Relaxed surfaces of TeO2 (P2/c)

Miller indices refer to the conventional cell with roughly a = 6.6 Å, b = 5.2 Å, c = 35.8 Å, beta = 88.4°. A slab's termination, or an adsorbate's site, needn't be the most stable one. Unless it was free, the lattice is the bulk crystal's, which may come from another functional.

A (11-1) slab (156 O and 78 Te atoms), relaxed in r2SCAN+rVV10 with the first 106 atoms held:
234
Lattice="8.4217 0 0 -2.4112 36.0912 0 0 0 28.2684" pbc="T T F"
Te 6.344 7.515 11.491
O 1.493 0.55 11.572
O -0.825 15.975 11.561
O 4.989 11.827 11.717
O 3.316 14.136 11.698
O 7.123 18.612 11.657
Te 2.487 2.341 11.791
Te 6.692 2.311 11.76
O 3.237 34.886 11.779
O 4.744 6.52 11.906
O 2.964 16.818 11.931
O 3.643 29.896 11.894
O -0.59 31.395 11.922
O 0.791 3.207 12.005
Te 1.624 15.134 11.99
Te 5.883 15.205 11.994
O -1.082 26.599 12.131
Te 0.316 33.196 12.119
Te 4.679 28.092 12.225
Te 4.552 33.272 12.153
O 5.05 1.413 12.284
O -1.384 34.062 12.364
O 7.089 5.866 12.454
O 3.093 24.64 12.468
O 2.941 27.364 12.481
O 7.063 10.867 12.677
O 6.911 13.591 12.689
O 2.915 32.365 12.704
O 2.966 4.169 12.794
O 7.364 0.727 12.874
Te 5.324 10.14 12.933
Te 1.266 5.035 13.039
Te 5.452 4.959 13.005
O 2.664 11.632 13.027
O 2.172 6.836 13.236
O -1.382 21.414 13.226
Te 4.121 23.026 13.163
Te -0.042 23.098 13.168
O 0.791 35.024 13.153
O 6.361 8.335 13.264
O 5.259 31.711 13.252
O 6.767 3.346 13.378
O 5.015 26.404 13.441
Te -0.906 35.89 13.367
Te 3.311 35.921 13.398
O 2.881 19.619 13.501
O 6.688 24.095 13.46
O 1.116 29.734 13.459
O 2.5 1.59 13.586
O 2.407 22.257 13.597
O 0.592 24.944 13.709
Te 3.659 30.717 13.667
Te -1.134 25.942 13.829
O 4.937 29.066 13.838
Te -0.423 30.657 13.77
O 4.638 34.312 13.774
Te 3.199 25.883 13.94
O 0.309 32.482 13.972
O 6.776 16.261 14.217
Te -0.334 17.95 14.168
Te 3.912 17.976 14.162
O 6.451 18.971 14.422
O 2.698 14.557 14.5
O 2.204 17.213 14.606
O 4.587 21.553 14.608
O 4.093 24.21 14.714
O 0.34 19.795 14.791
Te -1.297 20.816 15.046
O 0.015 22.506 14.997
Te 2.879 20.791 15.052
O 6.482 6.285 15.241
Te 3.592 12.883 15.273
O 2.153 4.454 15.44
Te 7.214 8.11 15.444
O 1.854 9.7 15.375
Te -0.497 12.824 15.385
Te 3.132 8.05 15.546
O 6.199 13.822 15.505
O 6.702 1.085 15.628
O 4.384 16.51 15.616
O 3.91 19.147 15.712
Te 3.48 2.846 15.816
Te 7.696 2.876 15.846
O 5.674 9.032 15.755
O 1.776 12.362 15.772
O 0.103 14.671 15.753
O 0.024 35.421 15.835
O 0.43 30.431 15.949
O 1.531 7.055 15.961
Te 6.833 15.669 16.045
O -0.248 17.353 15.987
O 4.619 31.93 15.977
O 6 3.742 16.061
Te 2.67 15.74 16.05
O 4.127 27.135 16.186
Te 5.525 33.731 16.175
Te 1.339 33.807 16.208
O 1.838 1.948 16.34
Te 1.467 28.627 16.281
O 3.825 34.597 16.42
O 3.876 6.401 16.509
O -0.12 25.175 16.524
O -0.272 27.899 16.537
O 3.85 11.402 16.732
O 3.698 14.126 16.745
O -0.298 32.901 16.76
O 4.688 5.143 7.066
O 0.207 3.466 7.204
Te 1.398 7.175 7.303
O 4.845 0.001 7.432
Te 5.264 6.956 7.406
O 0.389 8.912 7.407
O 3.618 7.772 7.485
Te 1.47 1.857 7.645
O -1.938 34.381 7.632
Te 5.842 1.733 7.736
O -0.297 6.206 7.673
O -1.477 29.27 7.764
O 2.78 30.843 7.786
O 4.079 2.622 7.89
Te 3.638 32.614 8.047
Te -0.668 32.736 8.026
O 8.245 0.945 8.104
O 2.03 5.393 8.208
Te -0.516 27.483 8.224
O 1.902 33.501 8.194
O 6.181 24.103 8.455
O 6.111 31.82 8.465
O 6.112 26.881 8.638
Te 0.345 4.586 8.736
O 1.996 26.682 8.726
O 2.147 0.287 8.752
O 6.229 3.568 8.779
Te 4.486 4.337 8.877
O 1.819 20.967 9.093
Te -1.168 22.499 9.124
Te 3.068 22.713 9.107
O 0.042 31.222 9.123
O 4.053 34.43 9.107
O 1.625 2.915 9.221
O 5.44 6.346 9.188
O 1.457 7.717 9.222
O 1.35 23.67 9.184
Te 2.337 35.275 9.184
Te -1.869 35.386 9.234
Te 0.22 9.295 9.355
O 6.072 19.027 9.424
O 4.427 29.193 9.418
O 5.811 1.004 9.498
O 5.54 21.685 9.489
O -0.299 25.804 9.47
Te -1.526 30.099 9.469
O 1.376 10.655 9.563
Te 2.849 30.065 9.597
O -0.545 33.811 9.634
O 3.61 24.542 9.716
O -0.199 28.53 9.785
Te 6.27 25.342 9.915
O 3.581 31.924 9.875
Te 2.832 17.386 10.115
Te 7.115 17.442 10.132
Te 1.814 25.449 10.054
O 1.556 15.741 10.177
O 1.203 18.439 10.238
O 5.936 14.007 10.457
O 5.403 16.651 10.545
O -0.677 21.004 10.486
O 3.505 19.264 10.692
O -1.161 23.613 10.677
Te 6.024 20.236 10.916
Te 1.873 20.313 10.87
O 3.128 22.079 10.917
O 1.366 5.739 11.166
Te 6.81 12.391 11.235
O 5.107 9.167 11.283
Te 2.688 12.29 11.32
O 5.35 3.922 11.389
Te 2.202 7.489 11.385
O 0.966 13.272 11.408
O 0.626 8.497 11.471
O -0.235 4.699 16.87
O 4.175 1.274 16.965
Te 2.18 10.593 17.014
Te 2.258 5.486 17.055
Te 6.487 5.584 17.068
O -0.556 12.277 17.144
O 6.023 35.551 17.195
O 7.354 7.354 17.274
O 3.169 8.861 17.301
O 3.844 21.966 17.346
Te 0.906 23.495 17.308
Te 5.193 23.607 17.301
Te 2.542 0.348 17.444
Te 6.74 0.349 17.401
O 3.54 3.894 17.413
O 2.046 32.247 17.357
O 3.491 24.645 17.524
O 1.806 26.967 17.547
O 7.707 2.104 17.63
O -0.401 20.072 17.613
O -0.822 22.732 17.669
O -1.991 30.423 17.658
Te 0.423 31.255 17.708
O 5.823 25.517 17.849
Te 4.817 31.248 17.779
O 1.414 34.86 17.808
Te 4.089 26.461 17.873
O 1.707 29.603 17.905
Te -0.026 26.37 17.969
O 5.471 33.05 18.048
O 3.536 16.859 18.295
Te 0.668 18.418 18.337
Te 4.859 18.471 18.344
O -0.646 14.975 18.506
O -1.046 17.592 18.623
O 3.256 19.577 18.569
O 1.347 22.032 18.723
O 0.837 24.741 18.793
O 5.582 20.375 19.029
Te -0.385 21.237 19.135
O 5.232 23.078 19.117
Te 3.947 21.385 19.17
Te -0.037 13.261 19.282
Te 4.651 13.224 19.381
O 2.928 14.446 19.358
O 1.08 16.916 19.749
O 6.75 12.646 19.827
O 0.573 19.605 19.856
O 5.276 15.102 19.998
Te 3.586 16.101 20.088
Te -0.665 16.157 20.113
O 4.973 17.827 20.103
O 0.184 14.494 20.79
O 4.108 12.397 20.859

A (111) slab (156 O and 78 Te atoms), relaxed in r2SCAN+rVV10 with the first 105 atoms held:
234
Lattice="8.4217 0 0 -4.4076 35.9483 0 0 0 28.1823" pbc="T T F"
O 4.182 3.365 11.51
O -0.117 5.094 11.562
O 2.783 15.217 11.553
O -1.112 18.65 11.614
O 3.716 0.674 11.7
O -0.9 23.775 11.741
Te -0.401 11.688 11.821
O 3.046 20.461 11.751
O 7.983 2.43 11.894
Te 6.668 4.087 11.895
Te 2.482 4.153 11.945
Te 3.932 11.606 11.916
Te -0.081 16.9 11.887
Te 4.095 16.874 11.887
O 3.347 25.76 11.854
O -1.789 16.057 12.147
Te 0.128 22.046 12.053
Te 4.387 22.114 12.074
O 6.205 11.068 12.189
O 2.206 12.551 12.258
O -1.586 21.198 12.303
Te 0.686 27.193 12.283
O 2.458 17.811 12.365
O -1.052 26.426 12.368
O -0.35 29.025 12.367
O 3.388 5.863 12.543
O 2.695 23.02 12.584
O 4.532 13.322 12.691
O 3.839 30.479 12.732
O -0.845 7.317 12.909
O -0.143 9.916 12.908
O 4.769 18.531 12.91
Te 6.54 9.15 12.993
O 0.391 15.144 12.973
O 5.02 23.792 13.018
O 0.594 20.285 13.128
O 1.022 25.274 13.086
Te 2.84 14.228 13.201
Te -1.323 14.297 13.222
Te -3.677 32.189 13.331
O 3.88 10.582 13.422
Te -1.114 19.442 13.389
Te 3.132 19.468 13.389
Te 3.295 24.736 13.36
Te 0.559 32.255 13.381
O -0.756 33.912 13.381
O -0.295 12.567 13.535
O 4.18 15.882 13.524
Te -0.794 24.654 13.455
O 3.51 35.668 13.575
O -0.083 17.692 13.662
O 4.444 21.125 13.722
O -1.078 31.248 13.713
O 0.1 22.849 13.831
O 3.045 32.977 13.765
O -2.877 28.514 13.855
O 0.944 27.778 14.074
O 1.266 30.487 14.1
Te 0.491 1.416 14.192
Te 4.696 1.394 14.156
O 3.369 3.045 14.153
Te -0.334 29.424 14.28
O 7.698 4.873 14.372
Te 4.005 29.343 14.366
O 3.054 0.4 14.464
O 7.216 2.211 14.597
O -3.202 33.737 14.75
O 0.96 35.548 14.884
Te 0.009 6.605 14.981
O -3.684 31.075 14.975
Te 4.348 6.524 15.068
O 2.748 5.462 15.248
O 0.645 32.903 15.195
Te 3.523 34.532 15.155
Te -0.682 34.555 15.192
O 3.07 8.171 15.274
O 6.891 7.434 15.492
O 3.914 13.099 15.516
O 0.969 2.971 15.582
O 5.092 4.7 15.634
O -0.43 14.823 15.625
O 4.097 18.256 15.686
O 0.504 0.28 15.772
O -0.166 20.067 15.823
O 4.309 23.381 15.813
Te 4.808 11.294 15.892
O 0.134 25.366 15.926
O 4.77 2.037 15.966
Te 3.455 3.693 15.966
Te 7.691 3.759 16.016
Te 0.719 11.212 15.987
Te 0.882 16.481 15.958
Te 5.128 16.506 15.958
Te 1.174 21.721 16.146
Te 5.337 21.652 16.125
O 3.42 15.663 16.219
O 2.992 10.675 16.261
O -1.006 12.157 16.33
O -0.755 17.417 16.437
O 3.623 20.804 16.374
O 4.157 26.032 16.44
Te -2.526 26.799 16.354
O 4.859 28.631 16.439
O 0.175 5.469 16.615
O -0.518 22.626 16.656
O 2.104 13.598 7.402
O 6.089 15.676 7.402
O 2.08 18.886 7.457
O -2.17 21.014 7.603
O 2.144 24.079 7.737
Te 3.196 17.229 7.759
Te -1.093 17.323 7.761
Te -1.17 12.044 7.861
O 1.526 16.263 7.901
Te 2.937 11.834 8
O 5.526 13.007 8.007
Te 3.264 22.401 7.991
Te -0.92 22.716 8.031
O 5.685 18.286 8.089
O 1.569 21.474 8.14
O 1.02 8.331 8.214
O 1.067 11.285 8.199
Te 3.816 27.493 8.247
O 2.856 29.298 8.209
O -2.644 23.6 8.306
O -2.048 26.626 8.537
O -0.581 13.751 8.599
O 2.043 26.751 8.551
O -1.261 30.909 8.586
O 3.717 15.455 8.824
O -0.45 19.017 8.753
O 3.782 20.593 8.925
Te 1.998 14.601 9.046
Te 6.097 14.683 9.024
O -0.397 24.347 9.046
O 4.092 25.538 9.07
O 3.059 10.151 9.226
Te 2.059 19.758 9.178
Te -2.107 19.97 9.175
Te -0.411 32.589 9.245
Te 3.732 32.642 9.242
O 2.445 34.297 9.242
O 7.058 11.053 9.371
O -0.989 16.369 9.405
Te 2.255 24.98 9.434
O 2.086 31.634 9.448
O 2.72 0.152 9.468
Te 1.213 9.584 9.469
O 3.168 17.982 9.514
O 3.084 12.869 9.58
O -0.873 21.67 9.646
Te -2.223 25.143 9.567
O -2.146 33.393 9.59
O 3.274 23.091 9.765
O 0.406 28.939 9.786
O 4.431 30.89 9.934
O 4.16 28.13 9.996
Te 3.689 1.794 10.148
Te 7.87 1.823 10.08
O 6.58 3.443 10.102
Te 2.836 29.769 10.059
Te -1.175 29.745 10.166
O 6.233 0.81 10.287
O 2.524 5.252 10.279
O 1.987 2.617 10.552
O 0.004 34.123 10.665
O 0.129 0.032 10.779
Te 3.405 6.864 10.864
O -0.452 31.49 10.865
Te 7.563 6.91 11.015
Te -1.722 34.904 10.983
Te 2.514 34.94 11.027
O 5.957 5.874 11.096
O 1.91 7.924 11.082
O 3.849 33.29 11.054
O 6.291 8.553 11.192
O -1.292 13.489 11.442
O 0.732 30.159 16.821
O 5.074 9.516 16.885
O 4.375 6.921 16.978
O 1.31 12.85 16.992
O 5.614 14.749 17.047
O 1.577 18.135 17.025
Te 3.316 8.791 17.052
O 1.81 23.407 17.145
O 0.611 9.89 17.212
O 5.819 19.902 17.216
O -2.186 24.885 17.21
Te -0.371 13.848 17.28
Te 3.897 13.903 17.27
Te 4.114 19.033 17.442
Te 0.075 24.329 17.413
Te -0.052 19.09 17.451
Te 4.406 24.234 17.497
Te -2.616 31.898 17.523
Te 1.606 32.007 17.497
O -3.974 33.565 17.515
O 4.879 12.176 17.607
O 0.959 15.467 17.574
O 5.115 17.311 17.724
O 0.267 35.364 17.693
O 1.22 20.733 17.779
O 4.152 30.875 17.797
O -0.141 32.704 17.834
O 5.291 22.474 17.891
O -2.269 27.373 18.146
O 2.55 28.374 18.175
O -1.921 30.108 18.212
Te 1.491 1.112 18.348
O 0.151 2.744 18.286
Te 4.857 29.06 18.341
Te 5.738 1.098 18.382
Te 0.914 29.157 18.424
O 4.462 4.472 18.457
O 8.301 0.051 18.649
O 4.013 1.895 18.662
O 2.006 33.476 18.884
Te 5.119 6.201 19.145
O 1.513 30.859 19.125
O -2.198 35.22 19.094
O -2.536 32.561 19.307
Te -3.829 34.202 19.309
Te 0.257 34.264 19.254
O -0.437 5.169 19.374
Te 1.248 6.363 19.409
O 3.494 6.951 19.563
O 6.143 2.61 19.78
O 1.93 4.487 19.871
O 1.234 35.891 19.929
O 1.619 1.813 20.092
Te 4.394 3.381 20.104
Te 0.244 3.485 20.071
O 5.227 5.073 20.737
O 0.927 7.031 21.022

A (10-1) slab (104 O and 52 Te atoms), relaxed in r2SCAN+rVV10 with the first 69 atoms held:
156
Lattice="5.2015 0 0 0 36.5883 0 0 0 29.3585" pbc="T T F"
O 0.158 3.114 11.861
O 3.121 34.365 11.953
O 0.527 16.815 12.12
O 3.54 22.047 12.078
Te 3.984 12.428 12.29
Te 3.8 30.801 12.259
O 2.089 0.261 12.432
O 4.178 5.691 12.513
O 3.156 24.709 12.536
O 5.089 19.435 12.589
O 3.788 27.322 12.688
Te 0.787 14.885 12.793
Te 1.79 33.21 12.773
O 4.204 10.502 12.879
O 2.75 2.8 13.086
O 2.452 29.638 13.057
O 0.997 21.936 13.264
Te 4.414 17.553 13.35
Te 3.411 35.817 13.37
O 1.414 5.116 13.455
O 2.045 7.729 13.607
O 0.112 13.002 13.554
O 1.024 26.747 13.63
O 3.113 32.176 13.711
Te 1.402 1.637 13.884
Te 1.218 20.01 13.853
O 4.674 15.623 14.023
O 1.661 10.391 14.065
O 2.081 34.661 14.19
O 5.043 29.324 14.282
Te 2.871 4.304 14.473
O 2.719 12.855 14.55
O 0.517 18.129 14.632
Te 4.937 22.637 14.643
Te 0.847 6.726 14.691
Te 4.937 27.404 14.738
O 0.517 31.912 14.75
O 2.719 0.597 14.832
Te 2.871 9.148 14.909
O 5.043 20.716 15.1
O 2.081 15.379 15.192
O 1.661 3.061 15.317
O 4.674 34.417 15.359
Te 1.402 11.815 15.498
Te 1.218 30.03 15.529
O 3.113 17.864 15.671
O 0.112 0.45 15.827
O 2.045 5.723 15.774
O 1.024 23.293 15.751
O 1.414 8.336 15.926
Te 3.411 14.224 16.012
Te 4.414 32.487 16.031
O 0.997 28.105 16.118
O 2.75 10.652 16.295
O 2.452 20.403 16.325
O 4.204 2.95 16.503
Te 1.79 16.831 16.609
Te 0.787 35.155 16.589
O 3.788 22.719 16.694
O 3.156 25.332 16.846
O 5.089 30.605 16.793
O 4.178 7.761 16.869
O 2.089 13.191 16.949
Te 3.984 1.024 17.092
Te 3.8 19.24 17.122
O 3.54 27.994 17.304
O 0.527 33.225 17.261
O 3.121 15.675 17.429
O 0.158 10.338 17.521
O 1.053 28.05 7.497
O 2.261 8.774 7.555
O 1.759 11.565 7.623
O 5.079 30.737 7.822
O 2.818 14.148 8.056
O 0.623 33.324 8.342
Te 4.93 28.835 8.399
Te 2.978 10.378 8.483
Te 0.642 8.269 8.603
O 2.089 16.726 8.691
O 4.679 35.821 8.85
Te 1.555 13.097 8.998
Te 1.179 31.459 9.079
O 3.221 19.191 9.207
O 0.115 1.855 9.329
O 1.206 6.839 9.513
Te 3.384 15.565 9.475
Te 4.481 33.921 9.551
O 1.576 9.706 9.695
O 2.49 21.774 9.819
O 0.839 29.58 9.846
O 2.861 11.975 9.861
O 4.205 4.342 10.027
Te 0.737 0.024 10.058
Te 1.883 18.194 10.109
O 3.816 24.139 10.182
O 4.421 9.077 10.38
O 3.012 26.7 10.389
O 5.099 32.068 10.377
O 2.12 14.487 10.45
Te 4.028 2.441 10.603
Te 3.798 20.62 10.604
O 3.48 29.368 10.834
O 0.491 34.686 10.834
O 3.096 16.963 10.97
O 0.223 11.699 11.096
Te 2.414 23.297 11.185
O 2.482 31.849 11.317
O 4.695 0.57 11.402
Te 0.251 5.053 11.365
Te 4.291 25.721 11.391
O 4.69 14.284 11.5
Te 0.378 9.827 11.645
O 2.529 19.54 11.589
Te 2.277 28.137 11.717
Te 2.284 21.918 17.657
O 2.523 30.525 17.777
O 4.72 35.748 17.901
Te 0.069 3.71 18.007
Te 0.242 8.417 17.989
O 4.704 12.861 17.99
Te 4.283 24.347 18.006
O 2.48 18.183 18.064
Te 2.399 26.772 18.193
O 0.144 1.788 18.366
O 3.101 33.121 18.387
O 3.477 20.666 18.546
O 0.487 15.33 18.556
Te 4.028 11.026 18.797
Te 3.78 29.459 18.773
O 3.695 4.092 18.944
O 2.181 35.651 18.914
O 5.102 17.939 19.009
O 3.012 23.335 18.996
O 3.794 25.909 19.208
O 4.201 9.108 19.34
Te 0.744 13.432 19.337
Te 1.88 31.913 19.258
O 2.744 1.614 19.497
O 0.825 20.425 19.531
O 2.466 28.29 19.548
Te 4.479 16.115 19.842
O 1.069 3.907 19.895
Te 3.405 34.545 19.877
O 0.122 11.579 20.065
O 3.214 30.893 20.157
Te 1.179 18.572 20.307
Te 1.516 0.383 20.46
O 4.678 14.198 20.542
Te 2.662 3.244 20.592
O 2.08 33.388 20.651
Te 4.911 21.183 20.972
O 0.621 16.694 21.051
O 2.867 35.959 21.318
O 5.071 19.28 21.559
O 1.699 1.892 21.711
O 1.038 21.971 21.864

A (112) slab (156 O and 78 Te atoms), relaxed in r2SCAN+rVV10 with the first 98 atoms held:
234
Lattice="8.4217 0 0 -1.195 36.5696 0 0 0 28.3919" pbc="T T F"
O 4.234 26.138 11.43
O 7.983 2.725 11.704
O -0.117 5.409 11.671
O 6.282 8.898 11.699
Te 2.418 25.481 11.727
O 7.052 31.35 11.658
O 1.681 8.141 11.835
Te 2.482 4.431 11.946
Te 6.668 4.371 11.889
O 3.313 23.645 11.9
Te -0.465 32.983 12.443
O 7.126 13.769 12.489
Te 3.771 33.044 12.5
O 0.336 29.273 12.555
O 3.388 6.064 12.732
Te 3.932 11.841 12.747
Te 8.021 11.933 12.662
O 4.157 28.517 12.69
O 2.134 32.005 12.718
O 2.457 34.69 12.685
O 2.783 15.47 12.789
O 6.205 11.276 12.959
O 4.479 31.206 13.017
O 6.257 33.718 12.962
Te 2.879 30.13 13.078
O 6.723 36.414 13.073
O 2.206 12.742 13.193
O 7.309 18.875 13.232
Te 7.218 30.039 13.155
O 7.577 7.468 13.257
Te -0.081 17.106 13.308
Te 4.095 17.08 13.305
Te 6.54 9.28 13.544
O -0.143 10.051 13.545
O 6.632 16.238 13.473
O 3.046 20.659 13.57
O 4.532 13.46 13.709
Te 4.696 1.443 13.836
Te 0.491 1.461 13.875
O 2.458 17.958 13.885
O 7.521 23.954 13.929
O 3.054 0.421 14.032
O 3.369 3.084 14.017
Te 0.128 22.2 14.047
O -0.472 31.693 13.953
O 0.011 34.364 14.026
O 3.88 10.656 14.13
Te 4.387 22.266 14.075
O 0.391 15.239 14.192
O 6.836 21.331 14.2
Te 2.84 14.303 14.317
Te 7.099 14.369 14.345
O 3.347 25.914 14.262
O 7.216 2.206 14.366
O 7.698 4.877 14.439
O 3.857 33.485 14.375
O 4.173 36.148 14.36
O -0.295 12.616 14.463
O 4.769 18.612 14.507
Te 6.736 35.109 14.517
Te 2.531 35.127 14.556
O 2.695 23.11 14.683
O 4.18 15.911 14.822
O 7.37 26.518 14.847
Te 0.686 27.29 14.847
O 0.594 20.331 14.919
Te 3.132 19.49 15.087
Te 7.308 19.464 15.084
O -0.35 29.102 15.135
Te 0.009 6.53 15.237
O -0.083 17.695 15.16
O 5.02 23.828 15.199
O 0.504 0.156 15.319
Te 4.348 6.439 15.314
O 0.969 2.851 15.43
O 2.748 5.364 15.374
O 1.022 25.293 15.432
O 4.444 21.1 15.603
Te 3.295 24.729 15.645
O 4.77 1.88 15.707
O 5.092 4.564 15.674
O 3.07 8.053 15.702
Te -0.794 24.636 15.73
O 3.839 30.505 15.66
O 6.891 7.297 15.837
Te 3.455 3.526 15.892
Te 7.691 3.586 15.949
O 0.1 22.801 15.902
Te 4.744 32.139 16.446
O 3.914 12.924 16.492
Te 0.559 32.199 16.503
O 5.545 28.428 16.557
O 0.175 5.219 16.734
Te 4.808 11.088 16.665
O 0.944 27.672 16.693
O 7.343 31.161 16.721
O -0.756 33.845 16.687
O 2.992 10.431 16.962
O 6.338 30.342 7.133
O 2.005 32.333 7.583
Te 2.842 33.947 8.436
O 2.103 14.422 8.489
O 3.733 30.311 8.544
O 5.319 32.773 8.522
Te 7.002 33.799 8.456
O 5.637 35.445 8.628
O 0.991 9.071 8.681
Te 7.225 12.77 8.687
O 6.075 16.359 8.718
Te 5.998 30.867 8.795
O 1.093 34.669 8.83
O 1.044 12.03 8.918
Te 2.944 12.597 8.867
O 2.741 0.781 9.032
Te 2.107 31.024 9.011
O -0.741 32.035 8.962
O 5.493 13.637 9.061
Te 7.318 17.971 9.248
O 2.144 19.683 9.153
O 1.514 17.016 9.319
Te 3.202 17.966 9.267
O 6.253 21.647 9.519
O 7.814 14.324 9.701
O 5.678 18.884 9.701
Te 7.868 2.322 9.832
O 6.248 1.27 9.906
Te 3.72 2.33 9.894
O 2.985 10.805 9.888
O 2.295 24.784 9.936
O 2.759 32.648 9.929
O 6.567 3.914 10.037
Te 1.102 10.263 10.001
O 7.115 11.496 9.987
O 3.219 35.255 10.021
O 3.701 16.083 10.144
O 1.618 22.164 10.138
Te 3.332 23.059 10.056
Te 7.543 23.283 10.107
Te 1.984 15.209 10.248
Te 6.09 15.225 10.24
O 0.148 0.454 10.296
O 7.101 34.312 10.313
O 2.012 3.089 10.374
O 2.482 5.743 10.435
O -0.444 19.523 10.423
Te 5.753 35.947 10.447
Te 1.485 36.007 10.413
O 5.84 24.169 10.495
O 3.047 13.423 10.57
O 7.423 16.829 10.776
O 3.802 21.194 10.89
O 2.169 27.35 10.938
Te 3.905 28.151 10.851
Te 2.085 20.317 10.976
Te 6.339 20.444 10.97
O 6.582 27.154 10.995
O 3.182 18.525 11.098
O 2.856 29.947 11.132
O 3.734 1.031 11.302
O 5.957 6.233 11.306
Te 3.222 7.317 11.275
Te 7.571 7.267 11.329
O -0.301 24.753 11.298
O 4.188 3.721 11.452
O 7.589 22.052 11.594
Te 6.338 25.596 11.878
Te 0.889 10.973 16.514
O -0.362 14.518 16.798
O 3.038 32.849 16.94
O 7.528 11.816 17.094
Te -0.345 29.303 17.062
Te 4.004 29.252 17.117
O 1.269 30.336 17.085
O 3.492 35.538 17.09
O 4.371 6.622 17.26
O 4.045 18.045 17.294
O 0.644 9.416 17.396
Te 0.888 16.126 17.422
Te 5.141 16.252 17.416
Te 3.322 8.418 17.54
O 5.058 9.219 17.454
O 3.425 15.376 17.502
O -0.196 19.74 17.616
O 4.179 23.146 17.822
Te 1.474 0.623 17.945
O 1.387 12.4 17.896
Te 5.741 0.563 17.979
O 7.67 17.047 17.969
O 4.745 30.827 17.957
O 5.215 33.48 18.018
O 0.126 2.257 18.078
Te 5.242 21.36 18.144
O 7.079 36.116 18.096
O 3.526 20.486 18.248
Te 1.136 21.345 18.151
Te -0.316 13.286 18.285
Te 3.895 13.51 18.336
O 5.609 14.405 18.254
O 4.007 1.315 18.371
O 0.111 25.074 18.405
Te 6.125 26.307 18.391
O 0.66 32.655 18.355
O 4.468 3.922 18.463
O 4.932 11.786 18.456
O 4.241 25.764 18.504
Te 3.507 34.239 18.498
O 0.979 35.3 18.486
Te -0.642 34.248 18.56
O 1.549 17.686 18.691
O -0.587 22.246 18.691
O 0.974 14.923 18.873
Te -0.092 18.598 19.144
Te 4.025 18.604 19.125
O 5.713 19.553 19.073
O 5.083 16.887 19.238
O 1.734 22.932 19.331
O 7.967 4.534 19.43
Te 5.12 5.545 19.381
O 4.486 35.789 19.36
Te 4.283 23.973 19.525
O 6.183 24.539 19.474
O 6.133 1.9 19.562
Te 1.229 5.703 19.597
O 1.151 20.21 19.674
Te 0.002 23.799 19.705
O 6.236 27.499 19.711
O 1.59 1.124 19.764
O 3.493 6.258 19.848
Te 0.224 2.771 19.936
O 1.908 3.797 19.869
O 5.124 22.147 19.902
Te 4.385 2.622 19.956
O 5.221 4.237 20.809
O 0.888 6.227 21.259
